Relaxed structures: P-31m SrSb2O6(10-12) on I-4 Cu2ZnSnS4(100)

1 cell of SrSb2O6(10-12) on 1 of Cu2ZnSnS4(100), with [1-210] along [010]; the film is strained by +2.1% and +1.6% in the plane and −1.5% along its normal. The learned potential PET-MAD placed the film on the substrate, for up to three pairs of terminations. DFT then relaxed up to 6 Å on each side of the interface, with the rest of the substrate held and the rest of the film rigid, and the same atoms of each slab alone.

The interface (18 Cu, 48 O, 36 S, 16 Sb, 9 Sn, 8 Sr and 9 Zn atoms), relaxed in r2SCAN+rVV10:
144
Lattice="5.3958 0 0 0 10.7689 0 0 0 57.6" pbc="T T F"
S 1.429 9.623 7.039
S 3.938 6.584 7.103
Sn 2.661 8.156 8.352
Cu 0.255 10.191 8.745
Zn 5.148 5.97 8.803
Cu 2.686 2.675 9.57
S 1.24 1.166 9.896
S 4.138 4.163 9.949
S 1.423 6.748 10.046
S 4.058 9.38 10.027
Cu 2.729 5.372 11.324
Cu 0.019 8.05 11.307
Zn 2.709 10.719 11.321
Sn 0.029 2.676 11.412
S 4.102 6.687 12.623
S 1.262 9.462 12.661
S 3.975 1.28 12.786
S 1.463 4.11 12.758
Cu 0 0 14.05
Cu 2.698 2.692 14.05
Zn 0 5.385 14.05
Sn 2.698 8.077 14.05
S 1.393 1.3 15.32
S 3.968 4.085 15.355
S 4.125 9.469 15.442
S 1.305 6.684 15.477
Zn 2.698 0 16.748
Sn 0 2.692 16.748
Cu 2.698 5.385 16.748
Cu 0 8.077 16.748
S 4.091 6.684 18.018
S 1.428 4.085 18.14
S 1.27 9.469 18.053
S 4.003 1.3 18.175
Cu 0 0 19.445
Cu 2.698 2.692 19.445
Zn 0 5.385 19.445
Sn 2.698 8.077 19.445
S 1.393 1.3 20.716
S 3.968 4.085 20.75
S 4.125 9.469 20.838
S 1.305 6.684 20.873
Zn 2.698 0 22.143
Sn 0 2.692 22.143
Cu 2.698 5.385 22.143
Cu 0 8.077 22.143
S 4.091 6.684 23.414
S 1.27 9.469 23.448
S 1.428 4.085 23.536
S 4.003 1.3 23.571
Cu 0 0 24.841
Cu 2.698 2.692 24.841
Zn 0 5.385 24.841
Sn 2.698 8.077 24.841
S 1.402 1.305 26.109
S 3.97 4.079 26.145
S 4.131 9.474 26.223
S 1.309 6.662 26.266
Zn 2.736 0.042 27.543
Sn 0.038 2.719 27.538
Cu 2.672 5.338 27.548
Cu 5.341 8.017 27.514
S 1.298 9.428 28.706
S 4.043 6.66 28.808
S 4.019 1.375 29.008
S 1.373 4.14 29.018
Cu 5.103 10.401 29.834
Cu 3.117 3.193 29.924
Sn 2.612 8.07 30.236
Zn 5.378 5.54 30.313
O 4.15 4.229 31.322
S 3.993 9.482 31.479
S 1.396 6.649 31.751
O 5.207 1.683 32.739
Sb 4.784 3.538 32.972
O 2.687 0.335 33.619
Sr 4.529 7.753 33.739
O 0.533 4.679 33.864
O 5.386 10.02 34.286
Sb 4.359 0.955 34.419
O 3.638 2.915 34.424
O 2.421 8.631 34.984
Sb 1.696 10.524 35.2
O 0.604 1.433 35.491
Sr 1.736 3.777 35.904
O 0.146 7.101 35.852
O 3.342 0.525 36.085
O 2.848 6.142 36.355
Sb 1.811 7.84 36.698
O 1.132 9.706 36.931
O 5.148 4.627 37.248
Sb 4.501 6.515 37.448
O 3.479 8.206 37.747
O 2.824 3.128 38.11
Sr 4.5 10.565 38.203
O 0.772 7.25 38.294
O 0.123 2.128 38.675
Sb 4.503 3.839 38.962
O 3.848 5.731 39.159
O 2.455 0.62 39.52
Sb 1.799 2.511 39.716
O 0.783 4.221 40.005
O 0.134 9.869 40.384
Sr 1.802 6.551 40.477
O 3.47 3.235 40.568
O 2.821 8.882 40.948
Sb 1.805 10.593 41.235
O 1.15 1.716 41.433
O 5.153 7.374 41.794
Sb 4.497 9.265 41.989
O 3.481 0.206 42.278
Sr 4.5 2.535 42.75
O 2.832 5.854 42.657
O 0.772 9.989 42.841
O 0.123 4.867 43.222
Sb 4.503 6.579 43.509
O 3.848 8.47 43.706
O 2.455 3.359 44.067
Sb 1.799 5.25 44.263
O 0.783 6.96 44.552
O 0.134 1.839 44.931
Sr 1.802 9.29 45.023
O 3.47 5.974 45.114
O 2.836 0.86 45.514
Sb 1.815 2.57 45.773
O 1.148 4.448 45.969
O 5.194 10.161 46.424
Sb 4.512 1.255 46.556
O 3.463 2.946 46.87
Sr 4.541 5.394 47.247
O 2.89 8.692 47.263
O 0.798 1.989 47.389
O 0.202 7.694 47.852
Sb 4.562 9.372 48.176
O 3.93 0.538 48.341
O 2.467 6.136 48.403
Sb 1.889 8.054 48.903
O 0.863 9.785 49.191
O 5.301 4.574 49.322
Sr 1.934 1.446 49.429
O 3.509 8.809 49.748
Sb 1.563 5.18 49.863
O 2.439 3.645 50.442
O 1.362 7.002 50.548

The strained slab of P-31m SrSb2O6(10-12) alone (48 O, 16 Sb and 8 Sr atoms), relaxed in r2SCAN+rVV10:
72
Lattice="5.3958 0 0 0 10.7689 0 0 0 32" pbc="T T F"
O 4.939 2.07 7.081
O 3.861 5.41 7.17
Sb 4.741 3.89 7.764
O 2.796 0.274 7.881
Sr 4.374 7.626 8.169
O 0.991 4.502 8.316
O 0.049 10.069 8.43
Sb 4.414 1.022 8.728
O 3.84 2.939 9.229
O 2.376 8.547 9.278
Sb 1.742 10.48 9.448
O 0.706 1.383 9.773
O 0.112 7.098 10.226
O 3.409 0.395 10.36
Sr 1.766 3.686 10.384
O 2.841 6.142 10.748
Sb 1.793 7.83 11.058
O 1.117 9.692 11.197
O 5.149 4.639 11.646
Sb 4.49 6.52 11.84
O 3.465 8.221 12.105
O 2.849 3.09 12.514
Sr 4.502 10.565 12.589
O 0.774 7.249 12.68
O 0.125 2.127 13.061
Sb 4.505 3.839 13.348
O 3.85 5.731 13.545
O 2.457 0.62 13.906
Sb 1.801 2.51 14.102
O 0.785 4.221 14.391
O 0.136 9.869 14.77
Sr 1.804 6.55 14.862
O 3.472 3.234 14.954
O 2.823 8.881 15.334
Sb 1.807 10.593 15.621
O 1.152 1.716 15.819
O 5.155 7.373 16.179
Sb 4.499 9.264 16.375
O 3.483 0.206 16.664
O 2.834 5.854 17.043
Sr 4.502 2.535 17.136
O 0.774 9.988 17.227
O 0.125 4.866 17.607
Sb 4.505 6.578 17.895
O 3.85 8.47 18.092
O 2.457 3.359 18.453
Sb 1.801 5.249 18.649
O 0.785 6.96 18.937
O 0.136 1.839 19.317
Sr 1.804 9.289 19.409
O 3.472 5.973 19.5
O 2.838 0.859 19.9
Sb 1.817 2.569 20.159
O 1.15 4.447 20.355
O 5.196 10.16 20.809
Sb 4.514 1.255 20.942
O 3.465 2.945 21.256
Sr 4.543 5.394 21.633
O 2.892 8.691 21.649
O 0.8 1.988 21.775
O 0.204 7.693 22.238
Sb 4.564 9.371 22.562
O 3.932 0.537 22.727
O 2.469 6.135 22.789
Sb 1.891 8.053 23.289
O 0.865 9.784 23.577
O 5.303 4.574 23.708
Sr 1.936 1.446 23.815
O 3.511 8.808 24.134
Sb 1.565 5.179 24.248
O 2.441 3.644 24.828
O 1.365 7.001 24.933

The interface (18 Cu, 48 O, 36 S, 16 Sb, 9 Sn, 8 Sr and 9 Zn atoms), relaxed in r2SCAN+rVV10:
144
Lattice="5.3958 0 0 0 10.7689 0 0 0 56" pbc="T T F"
S 1.843 4.797 6.593
S 3.369 6.274 6.697
Sn 2.123 8.341 7.807
Zn 5.387 5.524 7.982
Cu 2.264 3.329 8.182
Cu 0.347 10.395 8.572
S 1.499 1.409 9.115
S 4.068 4.079 9.268
S 4.008 9.297 9.28
S 1.252 6.74 9.491
Cu 2.706 5.37 10.586
Zn 2.773 10.751 10.579
Sn 0.036 2.68 10.67
Cu 5.345 8.118 10.733
S 4.066 6.667 11.937
S 1.294 9.521 11.948
S 1.458 4.083 12.046
S 4.011 1.289 12.063
Cu 0 0 13.343
Cu 2.698 2.692 13.343
Zn 0 5.385 13.343
Sn 2.698 8.077 13.343
S 1.393 1.3 14.613
S 3.968 4.085 14.648
S 4.125 9.469 14.736
S 1.305 6.684 14.77
Zn 2.698 0 16.041
Sn 0 2.692 16.041
Cu 2.698 5.385 16.041
Cu 0 8.077 16.041
S 4.091 6.684 17.311
S 1.27 9.469 17.346
S 1.428 4.085 17.433
S 4.003 1.3 17.468
Cu 0 0 18.739
Cu 2.698 2.692 18.739
Zn 0 5.385 18.739
Sn 2.698 8.077 18.739
S 1.393 1.3 20.009
S 3.968 4.085 20.044
S 4.125 9.469 20.131
S 1.305 6.684 20.166
Zn 2.698 0 21.436
Sn 0 2.692 21.436
Cu 2.698 5.385 21.436
Cu 0 8.077 21.436
S 4.091 6.684 22.707
S 1.27 9.469 22.742
S 1.428 4.085 22.829
S 4.003 1.3 22.864
Cu 0 0 24.134
Cu 2.698 2.692 24.134
Zn 0 5.385 24.134
Sn 2.698 8.077 24.134
S 1.385 1.279 25.436
S 3.961 4.048 25.433
S 1.303 6.694 25.527
S 4.079 9.549 25.532
Cu 0.081 8.199 26.733
Cu 2.677 5.383 26.787
Sn 5.308 2.599 26.85
Zn 2.606 10.756 26.942
S 4.113 6.788 27.848
S 1.408 4.003 28.108
S 1.339 9.351 28.244
S 3.913 1.33 28.501
Zn 0.025 5.497 29.139
Cu 5.109 10.39 29.319
Cu 2.819 2.979 29.624
Sn 3.312 8.438 29.605
S 2.053 6.284 30.469
S 3.603 4.834 30.656
O 1.408 2.798 31.186
O 5.279 10.506 31.474
Sb 0.308 1.559 32.044
O 2.16 8.857 32.33
Sr 0.58 5.051 32.674
O 4.388 2.541 32.904
O 4.862 7.809 32.886
Sb 0.509 9.491 33.191
O 1.205 0.621 33.512
O 2.487 6.336 33.8
Sb 3.185 8.223 33.911
O 4.228 9.927 34.208
O 4.78 4.877 34.727
Sr 3.199 1.497 34.789
O 1.516 8.914 34.814
O 2.047 3.923 35.175
Sb 3.113 5.615 35.539
O 3.812 7.477 35.676
O 5.165 2.4 36.111
Sb 0.418 4.29 36.312
O 1.458 5.975 36.612
O 2.083 0.878 36.966
O 4.143 5.017 37.146
Sr 0.415 8.333 37.055
O 4.792 10.664 37.527
Sb 0.412 1.607 37.814
O 1.067 3.499 38.011
O 2.46 9.157 38.372
Sb 3.116 0.279 38.568
O 4.132 1.989 38.857
O 4.781 7.637 39.236
Sr 3.113 4.318 39.329
O 1.445 1.002 39.42
O 2.094 6.65 39.8
Sb 3.11 8.361 40.087
O 3.765 10.253 40.285
O 5.158 5.142 40.646
Sb 0.418 7.033 40.842
O 1.435 8.743 41.13
O 2.083 3.622 41.509
Sr 0.415 0.303 41.602
O 4.143 7.756 41.693
O 4.792 2.635 42.074
Sb 0.412 4.346 42.361
O 1.067 6.238 42.558
O 2.46 1.127 42.919
Sb 3.116 3.018 43.115
O 4.132 4.728 43.404
O 4.781 10.376 43.783
Sr 3.113 7.057 43.875
O 1.445 3.741 43.966
O 2.079 9.397 44.366
Sb 3.1 0.337 44.625
O 3.767 2.216 44.821
O 5.117 7.929 45.276
Sb 0.403 9.792 45.409
O 1.452 0.714 45.722
Sr 0.374 3.162 46.099
O 2.025 6.459 46.115
O 4.117 10.525 46.241
O 4.713 5.462 46.704
Sb 0.353 7.14 47.028
O 0.985 9.075 47.193
O 2.448 3.903 47.255
Sb 3.026 5.822 47.755
O 4.052 7.553 48.043
O 5.01 2.342 48.174
Sr 2.981 9.983 48.281
O 1.406 6.577 48.6
Sb 3.352 2.948 48.715
O 2.476 1.413 49.294
O 3.553 4.77 49.4
